Relaxed point defects in Mg2Cd2TeSe3 (C2)

Each is one defect in a periodic cell, named by the atoms that it adds and removes. Nearby atoms may have rearranged, and its site needn't be the most stable one. Unless it was free, the lattice is the bulk crystal's, which may come from another functional.

One Cd vacancy (Cd15Mg16Se24Te8), relaxed in r2SCAN+rVV10:
63
Lattice="-5.4714 0 10.9702 -19.1434 0 10.953 13.6785 -12.2559 -27.4255" pbc="T T T"
Mg 10.295 -12.22 -24.19
Se 9.443 -10.88 -19.096
Se 5.474 -10.805 -17.885
Te 1.301 -10.677 -16.633
Te 8.137 -7.63 -16.43
Cd 6.162 -9.476 -15.665
Se -2.784 -10.795 -15.033
Mg 2.046 -9.224 -14.352
Mg -4.864 -12.11 -14.238
Mg -2.212 -9.106 -13.169
Se 2.765 -10.808 -12.435
Te -1.395 -10.688 -10.985
Cd 3.346 -9.413 -10.221
Se -6.12 -10.022 -9.905
Se 1.359 -7.768 -9.564
Mg -7.582 -12.037 -8.894
Mg -0.672 -9.175 -8.766
Se -2.751 -7.766 -8.267
Se 4.114 -4.791 -8.26
Mg -4.963 -8.984 -7.766
Mg 2.013 -6.143 -7.669
Se 0.036 -4.667 -6.907
Se -6.868 -7.635 -6.752
Cd -8.889 -9.29 -6.165
Cd -1.971 -6.292 -6.204
Cd 0.663 -3.217 -4.75
Cd -6.182 -6.196 -4.64
Se -1.379 -7.818 -4.079
Mg -10.154 -6.164 -3.274
Mg -3.254 -3.22 -3.224
Se -5.479 -7.849 -2.712
Se -12.323 -10.749 -2.58
Mg -0.522 -6.298 -2.244
Se -9.694 -7.809 -1.445
Se -2.519 -4.881 -1.356
Cd -4.719 -6.286 -0.725
Te -6.808 -4.572 -0.017
Te -13.268 -8.171 0.278
Cd -8.919 -6.342 0.532
Cd -2.09 -3.21 0.715
Se -10.935 -4.708 1.34
Se -4.133 -1.625 1.392
Mg -12.897 -6.136 2.233
Mg -6.128 -3.047 2.182
Se -8.218 -1.647 2.712
Mg -10.264 -3.117 3.216
Cd -14.337 -3.243 4.746
Cd -7.454 -0.117 4.758
Te -9.541 -4.576 5.483
Cd -11.128 -0.636 5.994
Se -13.707 -4.622 6.916
Se -6.871 -1.644 6.896
Se -17.722 -4.748 8.245
Se -10.842 -1.8 8.284
Mg -13.058 -3.021 8.798
Mg -6.267 -0.061 8.827
Se -15.019 -1.472 9.425
Cd -16.999 -3.126 10.228
Cd -10.216 -0.106 10.26
Te -19.135 -1.513 11.01
Cd -14.449 -0.101 11.652
Se -17.769 -1.682 14.916
Te -21.873 -1.501 16.428
